Relaxed structures: P4/nmm LaOCl(001) on P4/nmm PrOCl(001)

1 cell of LaOCl(001) on 1 of PrOCl(001), with [010] along [100]; the film is strained by −0.8% and −0.8% in the plane and +1.1% along its normal. The learned potential PET-MAD placed the film on the substrate, for up to three pairs of terminations. DFT then relaxed up to 6 Å on each side of the interface, with the rest of the substrate held and the rest of the film rigid, and the same atoms of each slab alone.

The interface (12 Cl, 6 La, 12 O and 6 Pr atoms), relaxed in r2SCAN+rVV10:
36
Lattice="4.0679 0 0 0 4.0679 0 0 0 53.76" pbc="T T F"
Cl 2.034 0.002 6.895
Pr 0.004 2.033 8.319
O 0.006 0.001 9.548
O 2.038 2.034 9.546
Pr 2.035 0.001 10.769
Cl 0 2.034 12.143
Cl 2.034 0 13.89
Pr 0 2.034 15.219
O 0 0 16.418
O 2.034 2.034 16.418
Pr 2.034 0 17.617
Cl 0 2.034 18.946
Cl 2.034 0 20.694
Pr 0.003 2.033 22.04
O 2.037 2.033 23.247
O 0.003 4.067 23.247
Pr 2.038 4.067 24.452
Cl 0.005 2.033 25.79
Cl 2.039 4.066 27.593
La 0.006 2.033 28.945
O 2.041 2.032 30.176
O 0.006 4.066 30.176
La 2.041 4.067 31.404
Cl 0.007 2.033 32.746
Cl 2.041 4.066 34.571
La 0.007 2.032 35.913
O 2.041 2.033 37.139
O 0.008 4.065 37.141
La 2.041 4.066 38.368
Cl 0.007 2.033 39.711
Cl 2.041 4.066 41.535
La 0.011 2.033 42.893
O 2.047 2.032 44.116
O 0.013 4.066 44.117
La 2.044 4.066 45.344
Cl 0.009 2.033 46.769

The strained slab of P4/nmm LaOCl(001) alone (6 Cl, 6 La and 6 O atoms), relaxed in r2SCAN+rVV10:
18
Lattice="4.0679 0 0 0 4.0679 0 0 0 33.6" pbc="T T F"
Cl 2.047 4.067 7.197
La 0.013 2.033 8.608
O 2.048 2.033 9.835
O 0.014 4.067 9.835
La 2.047 4.067 11.062
Cl 0.013 2.033 12.407
Cl 2.047 4.066 14.231
La 0.013 2.032 15.573
O 2.046 2.033 16.8
O 0.013 4.066 16.802
La 2.047 4.067 18.029
Cl 0.013 2.033 19.372
Cl 2.047 4.066 21.196
La 0.016 2.033 22.554
O 2.052 2.032 23.777
O 0.018 4.066 23.778
La 2.049 4.066 25.005
Cl 0.014 2.033 26.43
